Relaxed structures from a DFT study of these cases:
- TiCl4 adsorbed on a full inhibitor layer of bis(dimethylamino)dimethylsilane (bound by SiMe2(NMe2)2 + H* → SiC4H12N* + C2H7N; 2.0 per nm²) on amorphous TiO2 with 4.1 OH per nm²
- the reaction O-H* + TiCl4 → O-TiCl3* + HCl at a full inhibitor layer of bis(dimethylamino)dimethylsilane (bound by SiMe2(NMe2)2 + H* → SiC4H12N* + C2H7N; 2.0 per nm²) on amorphous TiO2 with 4.1 OH per nm²
- the reaction O-[C4H12NSi]* + TiCl4 → O-TiCl3* + [C4H12NSi]Cl* at a full inhibitor layer of bis(dimethylamino)dimethylsilane (bound by SiMe2(NMe2)2 + H* → SiC4H12N* + C2H7N; 2.0 per nm²) on amorphous TiO2 with 4.1 OH per nm²
- TiCl4 adsorbed on a full inhibitor layer of bis(dimethylamino)dimethylsilane (bound by SiMe2(NMe2)2 + H* → SiC4H12N* + C2H7N; 2.0 per nm²), less one molecule per cell, on amorphous TiO2 with 4.1 OH per nm²
- the reaction O-H* + TiCl4 → O-TiCl3* + HCl at a full inhibitor layer of bis(dimethylamino)dimethylsilane (bound by SiMe2(NMe2)2 + H* → SiC4H12N* + C2H7N; 2.0 per nm²), less one molecule per cell, on amorphous TiO2 with 4.1 OH per nm²
- the reaction O-[C4H12NSi]* + TiCl4 → O-TiCl3* + [C4H12NSi]Cl* at a full inhibitor layer of bis(dimethylamino)dimethylsilane (bound by SiMe2(NMe2)2 + H* → SiC4H12N* + C2H7N; 2.0 per nm²), less one molecule per cell, on amorphous TiO2 with 4.1 OH per nm²

They can include metastable forms and reference structures, such as a clean host or a free molecule. Learned potentials proposed many of the starting structures, and made any amorphous part.

A slab (C12Cl4H39N3O75Si3Ti37), relaxed in r2SCAN+rVV10 with the first 47 atoms held:
173
Lattice="13 0 0 -6.5 11.2583 0 0 0 30" pbc="T T F"
O 7.145 3.862 6
O -3.152 5.491 6.403
O 4.19 3.112 6.476
O 3.922 0.177 6.751
Ti 8.773 4.061 6.781
O -2.293 8.465 6.923
O 9.6 2.466 7.042
Ti 5.65 3.967 7.07
Ti -2.344 6.75 7.475
Ti 3.905 1.723 7.724
O 5.365 5.664 7.66
Ti -2.189 10.043 7.885
O -0.652 6.258 7.987
Ti 9.406 1.253 8.396
O 8.118 4.448 8.43
O 4.618 8.38 8.356
O 4.009 11.092 8.418
O 5.609 2.754 8.466
O 7.615 0.843 8.588
O 2.293 1.978 8.579
O -0.467 9.516 8.633
O -3.709 9.711 8.83
Ti 5.281 6.845 9.042
O 4.681 0.531 9.054
O -3.212 6.684 9.059
O 7.301 7.459 9.077
O 1.489 4.777 9.332
O 6.505 10.214 9.357
Ti 4.756 9.804 9.48
Ti 6.247 1.338 9.596
Ti 8.244 5.801 9.605
Ti 0.101 5.889 9.558
Ti -5.105 9.102 9.731
O 9.809 2.031 9.945
O 3.756 6.204 9.909
Ti 1.299 1.832 10.098
Ti 0.307 9.35 10.187
O 2.165 9.78 10.227
O -0.526 1.768 10.281
O 6.402 5.481 10.282
O 0.693 7.411 10.531
Ti 2.87 4.807 10.566
O -1.097 5.112 10.661
O 4.293 3.589 10.766
O 5.373 8.192 10.752
O -0.17 11.157 10.923
O 1.778 0.325 10.963
O 6.785 2.578 11.056
Ti 10.987 1.416 11.2
O 8.896 5.032 11.152
O 1.806 3.093 11.326
O -1.349 8.974 11.333
O 4.388 10.72 11.259
Ti 5.807 4.261 11.442
O -4.453 8.781 11.436
Ti -2.449 4.939 11.823
Ti 2.682 10.128 11.949
O 1.963 5.522 12.111
O 8.795 0.703 12.156
O 10.683 3.047 12.157
Ti 1.524 7.309 12.297
Ti -2.888 8.575 12.27
O 4.692 5.613 12.361
Ti 5.091 7.536 12.38
O 3.136 8.136 12.363
O 0.956 9.326 12.43
O -2.463 6.777 12.46
Ti 7.447 1.811 12.644
Ti 2.179 0.057 12.727
Ti -0.72 10.364 12.702
O -2.68 10.521 12.791
O 6.817 7.007 12.958
O 11.925 1.178 13.11
Ti 1.918 3.393 13.197
O 6.322 3.889 13.302
O 6.272 0.735 13.458
O 2.278 1.642 13.512
O 5.492 9.01 13.497
O -5.549 10.374 13.681
O -2.093 4.807 13.754
Ti -1.431 3.006 13.863
O 0.314 3.612 13.949
O 0.499 6.895 13.888
H 0.211 5.97 13.955
O -3.762 8.218 13.995
Ti 7.318 8.365 14.01
Ti 5.458 10.852 14.049
O 8.359 2.57 14.099
O 3.541 10.559 14.125
Ti 4.773 4.982 14.18
O -0.934 9.272 14.197
O 3.245 4.051 14.256
Ti -2.93 6.47 14.352
O 4.343 6.708 14.662
O 8.553 5.612 14.917
Ti 7.486 4.183 14.996
H 7.079 0.32 15.118
O 10.772 2.533 15.369
Ti -0.191 8.162 15.413
O 1.527 8.848 15.382
O -1.754 7.023 15.508
O 5.915 4.772 15.636
O 12.416 0.023 15.729
O 6.79 7.922 15.667
O 7.818 0.312 15.754
H 2.341 1.153 15.812
Ti 9.045 1.908 15.759
Ti 2.807 10.047 15.765
H 0.42 4.641 16.021
Ti 5.083 7.479 16.166
H 1.206 2.417 16.251
H 2.331 6.071 16.263
H -3.871 10.034 16.303
Cl 4.92 0.416 16.441
O 4.168 9.014 16.39
O 8.19 3.268 16.48
H 10.921 0.527 16.62
C 1.682 1.498 16.604
O 9.955 0.482 16.716
H -1.154 5.099 16.696
C -0.081 5.121 16.864
N 0.406 6.503 17
H -4.327 8.472 16.986
Si 0.39 0.277 17.104
C 1.868 6.458 17.176
C -4.197 9.534 17.216
O -0.5 8.911 17.26
H 2.265 7.448 17.383
H 2.303 1.744 17.468
H 4.941 3.359 17.521
H 7.483 6.118 17.726
O 4.943 6.535 17.679
H -2.796 6.835 17.692
N -5.436 10.102 17.715
H 3.29 3.917 17.812
H 0.153 4.537 17.764
Ti -0.152 10.851 17.943
H 2.134 5.797 18.005
H -3.393 9.629 17.954
H -1.089 2.009 18.06
Si -0.453 7.509 18.203
C 4.278 3.802 18.265
C 12.315 1.057 18.415
Cl 1.962 9.941 18.366
H 8.418 4.832 18.495
H 6.791 8.3 18.501
C -2.153 6.893 18.565
Cl 7.068 1.545 18.741
C 7.758 5.688 18.69
H 11.477 0.457 18.768
C 7 9.333 18.806
Si 4.969 5.412 18.898
H -2.105 5.906 19.032
H 4.187 3.086 19.088
H 8.335 6.439 19.243
H 6.069 9.773 19.159
H -0.037 1.271 19.271
H -2.614 7.57 19.288
N 6.589 5.295 19.439
H 1.538 7.671 19.738
H -5.301 9.285 19.653
Cl -1.433 10.426 19.702
C 0.472 7.484 19.81
H 2.863 5.769 20.197
H 0.326 6.476 20.215
C 3.912 6.051 20.3
H 3.967 7.142 20.343
H 7.602 3.805 20.532
H 0.046 8.185 20.528
C 6.926 4.655 20.693
H 6.037 4.269 21.192
H 4.254 5.67 21.264
H 7.424 5.354 21.381

A slab (C12Cl4H39N3O75Si3Ti37), relaxed in r2SCAN+rVV10 with the first 47 atoms held:
173
Lattice="13 0 0 -6.5 11.2583 0 0 0 30" pbc="T T F"
O 7.145 3.862 6
O -3.152 5.491 6.403
O 4.19 3.112 6.476
O 3.922 0.177 6.751
Ti 8.773 4.061 6.781
O -2.293 8.465 6.923
O 9.6 2.466 7.042
Ti 5.65 3.967 7.07
Ti -2.344 6.75 7.475
Ti 3.905 1.723 7.724
O 5.365 5.664 7.66
Ti -2.189 10.043 7.885
O -0.652 6.258 7.987
Ti 9.406 1.253 8.396
O 8.118 4.448 8.43
O 4.618 8.38 8.356
O 4.009 11.092 8.418
O 5.609 2.754 8.466
O 7.615 0.843 8.588
O 2.293 1.978 8.579
O -0.467 9.516 8.633
O -3.709 9.711 8.83
Ti 5.281 6.845 9.042
O 4.681 0.531 9.054
O -3.212 6.684 9.059
O 7.301 7.459 9.077
O 1.489 4.777 9.332
O 6.505 10.214 9.357
Ti 4.756 9.804 9.48
Ti 6.247 1.338 9.596
Ti 8.244 5.801 9.605
Ti 0.101 5.889 9.558
Ti -5.105 9.102 9.731
O 9.809 2.031 9.945
O 3.756 6.204 9.909
Ti 1.299 1.832 10.098
Ti 0.307 9.35 10.187
O 2.165 9.78 10.227
O -0.526 1.768 10.281
O 6.402 5.481 10.282
O 0.693 7.411 10.531
Ti 2.87 4.807 10.566
O -1.097 5.112 10.661
O 4.293 3.589 10.766
O 5.373 8.192 10.752
O -0.17 11.157 10.923
O 1.778 0.325 10.963
O 6.781 2.58 11.06
Ti 10.989 1.419 11.196
O 8.898 5.032 11.154
O 1.806 3.086 11.333
O -1.361 8.973 11.324
O 4.394 10.723 11.267
Ti 5.805 4.262 11.445
O -4.414 8.728 11.415
Ti -2.455 4.942 11.83
Ti 2.672 10.134 11.951
O 8.77 0.712 12.145
O 10.698 3.05 12.148
O 1.957 5.509 12.11
Ti 1.506 7.304 12.311
Ti -2.873 8.57 12.3
O 4.691 5.6 12.384
Ti 5.078 7.517 12.368
O 3.128 8.118 12.368
O 0.95 9.335 12.43
O -2.457 6.765 12.503
Ti 2.164 0.097 12.725
Ti 7.438 1.827 12.657
Ti -0.738 10.371 12.681
O -2.703 10.56 12.758
O 6.812 7.001 12.978
O 11.931 1.196 13.098
Ti 1.859 3.429 13.198
O 6.335 3.883 13.305
O 6.24 0.751 13.459
O 5.452 8.967 13.517
O 2.141 1.668 13.567
O -5.591 10.345 13.561
O -2.218 4.753 13.786
Ti -1.462 3.001 13.878
H 0.213 5.943 13.947
O 0.48 6.875 13.874
O 0.253 3.691 13.958
O -3.781 8.212 14.023
Ti 7.308 8.369 14.015
O 3.524 10.534 14.005
Ti 5.465 10.826 13.964
O 8.384 2.584 14.103
O -1.03 9.238 14.117
O 3.223 4.031 14.245
Ti 4.761 4.952 14.209
Ti -2.98 6.443 14.385
O 4.353 6.659 14.729
H 7.086 0.342 14.974
Ti 7.469 4.143 15.014
O 8.487 5.608 14.988
O 1.487 8.828 15.328
O 10.781 2.425 15.39
Ti -0.294 8.192 15.425
H -2.796 10.541 15.421
O -1.768 6.939 15.521
O 7.86 0.319 15.568
Ti 2.731 10.048 15.592
H 2.977 0.88 15.686
O 5.868 4.628 15.67
O 6.767 8.021 15.698
O 5.935 11.142 15.656
Ti 9.049 1.863 15.767
H 1.26 2.33 16.122
H 2.145 5.785 16.208
Ti 5.058 7.574 16.165
C -3.274 11.191 16.162
H -0.056 4.773 16.369
O 4.039 9.039 16.395
O 8.15 3.182 16.51
H -3.581 8.635 16.737
N -4.457 10.551 16.717
O 9.804 0.34 16.829
Si 0.545 0.086 16.915
H 3.971 0.125 16.946
H 10.767 0.314 16.913
C 0.795 1.923 17.022
H 2.475 7.305 17.049
O -0.65 9.004 17.036
H -0.169 2.42 17.144
C 1.917 6.375 17.101
N 0.478 6.649 17.165
C -0.24 5.371 17.266
H -1.312 5.526 17.357
C -4.117 9.318 17.405
O 5.059 6.728 17.738
H -5.01 8.807 17.758
H 1.43 2.18 17.874
H 2.257 5.811 17.979
H 8.523 6.439 17.995
H 5.764 3.736 18.117
H 0.116 4.796 18.131
H 7.805 4.834 18.158
Si -0.08 7.992 18.201
H -3.455 9.52 18.261
H 5.831 9.656 18.318
C 6.198 10.678 18.439
H 2.15 9.089 18.508
H 4.089 4.013 18.559
H 11.841 0.036 18.726
C 8.154 5.699 18.723
H -2.329 7.151 18.774
Cl 7.229 1.163 18.931
Cl 10.485 2.806 18.938
C 5.121 4.158 18.891
C 1.328 8.746 19.143
Si 5.459 5.966 19.155
H 9.007 5.378 19.334
C -1.444 7.451 19.335
H -6.103 10.691 19.28
N 7.103 6.228 19.568
H 0.963 9.608 19.705
H 5.269 3.591 19.813
H 1.745 8.037 19.862
H 8.023 8.105 19.94
H -1.14 6.614 19.97
H -1.731 8.278 19.989
Ti 8.906 1.856 20.111
H 3.345 6.357 20.33
C 4.376 6.681 20.492
C 7.576 7.254 20.472
H 4.381 7.774 20.482
H 8.349 6.847 21.138
H 6.763 7.633 21.091
Cl 9.756 0.147 21.155
Cl 8.171 3.309 21.549
H 4.674 6.343 21.487

A slab (C12H39N3O75Si3Ti36), relaxed in r2SCAN+rVV10 with the first 47 atoms held:
168
Lattice="13 0 0 -6.5 11.2583 0 0 0 30" pbc="T T F"
O 7.145 3.862 6
O -3.152 5.491 6.403
O 4.19 3.112 6.476
O 3.922 0.177 6.751
Ti 8.773 4.061 6.781
O -2.293 8.465 6.923
O 9.6 2.466 7.042
Ti 5.65 3.967 7.07
Ti -2.344 6.75 7.475
Ti 3.905 1.723 7.724
O 5.365 5.664 7.66
Ti -2.189 10.043 7.885
O -0.652 6.258 7.987
Ti 9.406 1.253 8.396
O 8.118 4.448 8.43
O 4.618 8.38 8.356
O 4.009 11.092 8.418
O 5.609 2.754 8.466
O 7.615 0.843 8.588
O 2.293 1.978 8.579
O -0.467 9.516 8.633
O -3.709 9.711 8.83
Ti 5.281 6.845 9.042
O 4.681 0.531 9.054
O -3.212 6.684 9.059
O 7.301 7.459 9.077
O 1.489 4.777 9.332
O 6.505 10.214 9.357
Ti 4.756 9.804 9.48
Ti 6.247 1.338 9.596
Ti 8.244 5.801 9.605
Ti 0.101 5.889 9.558
Ti -5.105 9.102 9.731
O 9.809 2.031 9.945
O 3.756 6.204 9.909
Ti 1.299 1.832 10.098
Ti 0.307 9.35 10.187
O 2.165 9.78 10.227
O -0.526 1.768 10.281
O 6.402 5.481 10.282
O 0.693 7.411 10.531
Ti 2.87 4.807 10.566
O -1.097 5.112 10.661
O 4.293 3.589 10.766
O 5.373 8.192 10.752
O -0.17 11.157 10.923
O 1.778 0.325 10.963
O 6.78 2.579 11.061
Ti 10.989 1.42 11.196
O 8.898 5.031 11.153
O 1.805 3.086 11.333
O -1.363 8.974 11.319
O 4.393 10.724 11.268
Ti 5.805 4.262 11.445
O -4.413 8.73 11.416
Ti -2.456 4.942 11.83
Ti 2.671 10.135 11.951
O 8.767 0.713 12.146
O 10.697 3.05 12.149
O 1.957 5.509 12.11
Ti 1.506 7.304 12.31
Ti -2.871 8.57 12.301
O 4.692 5.599 12.384
Ti 5.078 7.515 12.368
O 3.127 8.119 12.368
O 0.948 9.335 12.429
O -2.458 6.764 12.504
Ti 2.163 0.098 12.725
Ti 7.435 1.828 12.66
Ti -0.74 10.373 12.677
O -2.704 10.564 12.755
O 6.812 7.002 12.976
O 11.929 1.197 13.1
Ti 1.856 3.431 13.198
O 6.337 3.881 13.306
O 6.239 0.75 13.46
O 5.45 8.967 13.517
O 2.137 1.67 13.567
O -5.593 10.347 13.561
O -2.221 4.753 13.785
Ti -1.464 3.001 13.881
H 0.214 5.942 13.946
O 0.484 6.873 13.875
O 0.251 3.693 13.961
O -3.782 8.211 14.025
Ti 7.309 8.371 14.01
O 3.521 10.536 14.007
Ti 5.461 10.827 13.963
O 8.38 2.582 14.108
O -1.041 9.228 14.103
O 3.223 4.032 14.244
Ti 4.763 4.949 14.209
Ti -2.982 6.441 14.386
O 4.358 6.658 14.725
H 7.08 0.338 14.982
Ti 7.47 4.137 15.023
O 8.487 5.602 14.992
O 1.482 8.833 15.324
O 10.778 2.429 15.393
Ti -0.3 8.195 15.417
H -2.808 10.585 15.415
O -1.763 6.932 15.518
O 7.854 0.316 15.574
Ti 2.728 10.051 15.594
H 2.954 0.916 15.701
O 5.867 4.621 15.671
O 6.77 8.027 15.694
O 5.929 11.143 15.657
Ti 9.046 1.858 15.77
H 1.192 2.353 16.141
H 2.132 5.794 16.216
Ti 5.062 7.576 16.159
C -3.287 11.224 16.166
H -0.076 4.804 16.421
O 4.036 9.038 16.394
O 8.152 3.173 16.523
H -3.569 8.662 16.718
N -4.462 10.57 16.721
O 9.803 0.347 16.831
Si 0.531 0.087 16.921
H 3.962 0.155 16.947
H 10.766 0.314 16.911
C 0.759 1.927 17.048
H 2.49 7.315 17.044
O -0.666 9.024 17.015
C 1.922 6.392 17.108
H -0.208 2.41 17.203
N 0.487 6.683 17.186
C -0.244 5.415 17.312
H -1.313 5.583 17.41
C -4.111 9.333 17.395
O 5.076 6.719 17.725
H -4.998 8.809 17.742
H 1.415 2.181 17.885
H 2.265 5.829 17.985
H 8.64 6.468 18.037
H 5.894 3.714 18.129
H 7.862 4.884 18.107
H 0.116 4.848 18.18
Si -0.054 8.054 18.194
H -3.449 9.53 18.251
H 5.846 9.628 18.309
H 2.203 9.122 18.412
C 6.189 10.656 18.438
H 4.198 3.974 18.498
C 8.218 5.713 18.717
H 5.317 11.25 18.726
C 5.214 4.139 18.869
H -2.278 7.214 18.861
Si 5.512 5.954 19.131
C 1.37 8.862 19.068
H 9.034 5.334 19.347
H -6.113 10.677 19.28
C -1.38 7.543 19.385
N 7.15 6.25 19.539
H 1.023 9.785 19.54
H 5.332 3.587 19.804
H 8.048 8.136 19.919
H 1.768 8.216 19.855
H -1.05 6.734 20.041
H -1.657 8.392 20.014
H 3.384 6.331 20.287
C 7.606 7.279 20.446
C 4.415 6.644 20.471
H 4.425 7.736 20.484
H 8.379 6.881 21.118
H 6.786 7.649 21.061
H 4.699 6.284 21.462

A slab (C12Cl3H38N3O75Si3Ti37), relaxed in r2SCAN+rVV10 with the first 47 atoms held:
171
Lattice="13 0 0 -6.5 11.2583 0 0 0 30" pbc="T T F"
O 7.145 3.862 6
O -3.152 5.491 6.403
O 4.19 3.112 6.476
O 3.922 0.177 6.751
Ti 8.773 4.061 6.781
O -2.293 8.465 6.923
O 9.6 2.466 7.042
Ti 5.65 3.967 7.07
Ti -2.344 6.75 7.475
Ti 3.905 1.723 7.724
O 5.365 5.664 7.66
Ti -2.189 10.043 7.885
O -0.652 6.258 7.987
Ti 9.406 1.253 8.396
O 8.118 4.448 8.43
O 4.618 8.38 8.356
O 4.009 11.092 8.418
O 5.609 2.754 8.466
O 7.615 0.843 8.588
O 2.293 1.978 8.579
O -0.467 9.516 8.633
O -3.709 9.711 8.83
Ti 5.281 6.845 9.042
O 4.681 0.531 9.054
O -3.212 6.684 9.059
O 7.301 7.459 9.077
O 1.489 4.777 9.332
O 6.505 10.214 9.357
Ti 4.756 9.804 9.48
Ti 6.247 1.338 9.596
Ti 8.244 5.801 9.605
Ti 0.101 5.889 9.558
Ti -5.105 9.102 9.731
O 9.809 2.031 9.945
O 3.756 6.204 9.909
Ti 1.299 1.832 10.098
Ti 0.307 9.35 10.187
O 2.165 9.78 10.227
O -0.526 1.768 10.281
O 6.402 5.481 10.282
O 0.693 7.411 10.531
Ti 2.87 4.807 10.566
O -1.097 5.112 10.661
O 4.293 3.589 10.766
O 5.373 8.192 10.752
O -0.17 11.157 10.923
O 1.778 0.325 10.963
O 6.773 2.559 11.093
Ti 10.985 1.431 11.198
O 8.887 5.025 11.152
O 1.81 3.087 11.329
O -1.373 8.978 11.274
O 4.398 10.73 11.272
Ti 5.817 4.241 11.439
O -4.372 8.776 11.417
Ti -2.465 4.953 11.824
Ti 2.66 10.168 11.95
O 8.762 0.749 12.137
O 10.684 3.063 12.143
O 1.956 5.508 12.108
Ti 1.497 7.302 12.308
Ti -2.818 8.594 12.322
O 4.697 5.578 12.385
Ti 5.06 7.503 12.355
O 3.114 8.11 12.356
O 0.938 9.344 12.429
O -2.477 6.767 12.502
Ti 2.157 0.084 12.716
Ti 7.446 1.85 12.736
Ti -0.719 10.41 12.665
O -2.68 10.63 12.733
O 6.801 6.994 12.962
O 11.903 1.223 13.097
Ti 1.839 3.422 13.19
O 6.338 3.837 13.324
O 6.295 0.721 13.495
O 5.421 8.938 13.518
O -5.624 10.331 13.53
O 2.078 1.66 13.56
O -2.264 4.746 13.784
Ti -1.473 3.021 13.878
O 0.228 3.723 13.938
O 0.479 6.858 13.88
O 3.492 10.514 13.906
Ti 5.438 10.816 13.893
H 0.223 5.922 13.95
O -3.821 8.205 14.033
Ti 7.288 8.359 14.001
O -1.179 9.108 13.964
O 8.398 2.538 14.235
O 3.202 4.007 14.246
Ti 4.726 4.949 14.203
Ti -3.034 6.44 14.374
O 4.289 6.659 14.71
O 8.448 5.592 14.989
Ti 7.416 4.138 15.054
O 1.354 8.922 15.249
Ti -0.397 8.197 15.344
H -2.919 10.563 15.407
O 10.863 2.475 15.464
O -1.812 6.9 15.515
Ti 2.728 9.981 15.495
O 5.846 11.132 15.59
H 2.831 0.893 15.663
O 5.811 4.675 15.675
O 6.732 8.006 15.691
Ti 9.128 2.016 15.931
Ti 5.022 7.573 16.131
C -3.404 11.213 16.146
H 1.173 2.287 16.174
O 8.728 0.304 16.29
H 2.122 5.916 16.255
H -0.068 4.842 16.431
O 3.994 9.052 16.388
O 8.031 3.26 16.591
H -3.648 8.661 16.74
N -4.571 10.555 16.716
Si 0.403 0.041 16.887
H 3.845 0.163 16.922
O -0.802 9.052 16.921
C 0.689 1.88 17.066
C 1.865 6.504 17.142
H 2.411 7.441 17.106
H -0.215 2.479 17.195
N 0.421 6.75 17.179
C -0.265 5.457 17.314
H -1.34 5.585 17.403
C -4.189 9.338 17.41
H 11.089 2.045 17.659
O 4.999 6.76 17.716
H -5.061 8.81 17.786
H 1.347 2.074 17.917
O 10.173 2.033 17.988
H 7.645 4.998 17.972
H 2.195 5.947 18.028
H 8.351 6.617 17.984
Si -0.193 8.128 18.135
H 5.613 3.721 18.162
H 0.109 4.916 18.194
H 5.979 9.483 18.318
H -3.518 9.567 18.25
C 6.005 10.574 18.343
H 3.92 4.139 18.367
H 2.003 9.303 18.374
H 4.964 10.898 18.35
C 8.011 5.79 18.622
C 4.904 4.201 18.84
H -2.4 7.215 18.779
C 1.176 9.012 19.025
Si 5.336 5.984 19.138
H 8.889 5.399 19.158
C -1.522 7.585 19.31
H 6.474 10.875 19.283
H 0.774 9.926 19.47
N 6.987 6.2 19.563
Ti 9.77 2.181 19.758
H 4.872 3.632 19.772
H 1.591 8.404 19.833
H -1.839 8.427 19.929
H -1.168 6.795 19.978
H 7.858 8.08 20.036
Cl 7.692 2.695 20.055
H 3.216 6.49 20.26
C 4.261 6.743 20.457
C 7.471 7.171 20.522
H 4.34 7.832 20.465
Cl -1.881 3.681 20.597
Cl 10.123 0.288 20.784
H 8.295 6.745 21.11
H 6.683 7.467 21.213
H 4.507 6.371 21.454

A slab (C12Cl4H39N3O75Si3Ti37), relaxed in r2SCAN+rVV10 with the first 47 atoms held:
173
Lattice="13 0 0 -6.5 11.2583 0 0 0 30" pbc="T T F"
O 7.145 3.862 6
O -3.152 5.491 6.403
O 4.19 3.112 6.476
O 3.922 0.177 6.751
Ti 8.773 4.061 6.781
O -2.293 8.465 6.923
O 9.6 2.466 7.042
Ti 5.65 3.967 7.07
Ti -2.344 6.75 7.475
Ti 3.905 1.723 7.724
O 5.365 5.664 7.66
Ti -2.189 10.043 7.885
O -0.652 6.258 7.987
Ti 9.406 1.253 8.396
O 8.118 4.448 8.43
O 4.618 8.38 8.356
O 4.009 11.092 8.418
O 5.609 2.754 8.466
O 7.615 0.843 8.588
O 2.293 1.978 8.579
O -0.467 9.516 8.633
O -3.709 9.711 8.83
Ti 5.281 6.845 9.042
O 4.681 0.531 9.054
O -3.212 6.684 9.059
O 7.301 7.459 9.077
O 1.489 4.777 9.332
O 6.505 10.214 9.357
Ti 4.756 9.804 9.48
Ti 6.247 1.338 9.596
Ti 8.244 5.801 9.605
Ti 0.101 5.889 9.558
Ti -5.105 9.102 9.731
O 9.809 2.031 9.945
O 3.756 6.204 9.909
Ti 1.299 1.832 10.098
Ti 0.307 9.35 10.187
O 2.165 9.78 10.227
O -0.526 1.768 10.281
O 6.402 5.481 10.282
O 0.693 7.411 10.531
Ti 2.87 4.807 10.566
O -1.097 5.112 10.661
O 4.293 3.589 10.766
O 5.373 8.192 10.752
O -0.17 11.157 10.923
O 1.778 0.325 10.963
O 6.786 2.579 11.054
Ti 10.983 1.423 11.203
O 8.92 5.048 11.156
O 1.802 3.091 11.33
O -1.362 8.97 11.302
O 4.392 10.729 11.253
Ti 5.808 4.26 11.443
O -4.437 8.758 11.435
Ti -2.436 4.95 11.847
Ti 2.685 10.125 11.947
O 8.807 0.718 12.14
O 1.956 5.516 12.112
O 10.679 3.055 12.184
Ti 1.493 7.304 12.317
Ti -2.87 8.569 12.283
O 4.692 5.598 12.369
Ti 5.067 7.526 12.37
O 3.123 8.128 12.376
O 0.952 9.338 12.42
O -2.433 6.771 12.51
Ti 7.463 1.819 12.644
Ti 2.181 0.076 12.722
Ti -0.727 10.359 12.671
O -2.689 10.536 12.765
O 6.804 7 12.941
O 11.915 1.178 13.117
Ti 1.896 3.407 13.202
O 6.348 3.879 13.304
O 6.314 0.707 13.444
O 2.267 1.654 13.519
O 5.477 9.005 13.479
O -5.566 10.382 13.649
O -2.086 4.804 13.808
Ti -1.458 2.995 13.901
H 0.089 6.005 13.887
O 0.433 6.913 13.858
O 0.289 3.591 13.969
O -3.77 8.204 13.999
Ti 7.319 8.371 13.957
O 3.512 10.536 14.046
Ti 5.474 10.846 14.029
O -1.007 9.22 14.104
O 8.348 2.519 14.152
O 3.245 4.049 14.244
Ti 4.788 4.96 14.189
Ti -2.923 6.478 14.407
O 4.377 6.681 14.685
O 8.554 5.582 14.908
H 7.111 0.307 14.958
Ti 7.49 4.146 15.029
O 1.501 8.784 15.337
O 10.745 2.45 15.405
Ti -0.295 8.291 15.493
H 1.957 5.952 15.65
O -1.789 7.08 15.605
O 6.793 7.983 15.63
Ti 2.771 9.994 15.632
O 7.726 0.259 15.721
O 5.916 4.722 15.655
O 5.901 11.246 15.719
H 2.215 1.477 15.832
Ti 9.023 1.851 15.813
H -0.293 4.954 15.965
H -3.835 10.334 16.047
Cl 4.932 1.403 16.078
H 0.911 2.586 16.232
Ti 5.113 7.516 16.158
O 4.098 8.994 16.377
O 8.197 3.224 16.528
C 1.489 1.735 16.599
H -4.277 8.699 16.558
O 9.844 0.311 16.745
C 1.92 6.207 16.708
H 10.812 0.317 16.779
O -0.589 9.586 16.83
H 2.556 7.071 16.881
C -4.093 9.715 16.91
C -0.268 5.292 17
Si 0.377 0.338 17.072
N 0.531 6.541 17.096
H 2.302 5.355 17.283
H -1.292 5.459 17.329
H 7.823 6.591 17.374
Ti -0.51 11.249 17.433
H 2.049 2.05 17.485
H 0.19 4.497 17.599
H -3.224 9.688 17.57
N -5.245 10.248 17.615
H 4.606 3.707 17.709
O 5.184 6.637 17.708
H 9.013 5.353 17.777
H 11.744 1.846 18.151
C 8.249 6.022 18.199
H -1.86 7.969 18.34
C 12.253 0.924 18.444
H 7.038 8.441 18.458
Cl 7.619 0.864 18.703
H 11.496 0.218 18.788
C 4.581 4.027 18.753
Si 0.423 7.107 18.786
C 7.38 9.437 18.757
N 7.237 5.245 18.873
Si 5.556 5.6 18.944
H 8.761 6.725 18.874
Cl 1.721 8.71 18.938
H 3.537 4.133 19.059
Cl -1.97 11.215 19.12
C -1.323 7.555 19.192
H -0.106 1.163 19.298
H 5.008 3.215 19.346
H 6.581 9.908 19.329
H 8.502 3.656 19.405
H -4.758 9.306 19.424
H -1.855 6.667 19.541
H 2.098 5.546 19.751
C 7.806 4.364 19.872
H 0.45 4.928 19.967
C 1.068 5.828 19.968
H -1.346 8.296 19.994
H 7.033 3.774 20.368
C 5.086 6.485 20.519
H 4.034 6.78 20.518
H 8.354 4.921 20.647
H 5.683 7.392 20.643
H 1.047 6.244 20.979
H 5.257 5.853 21.395
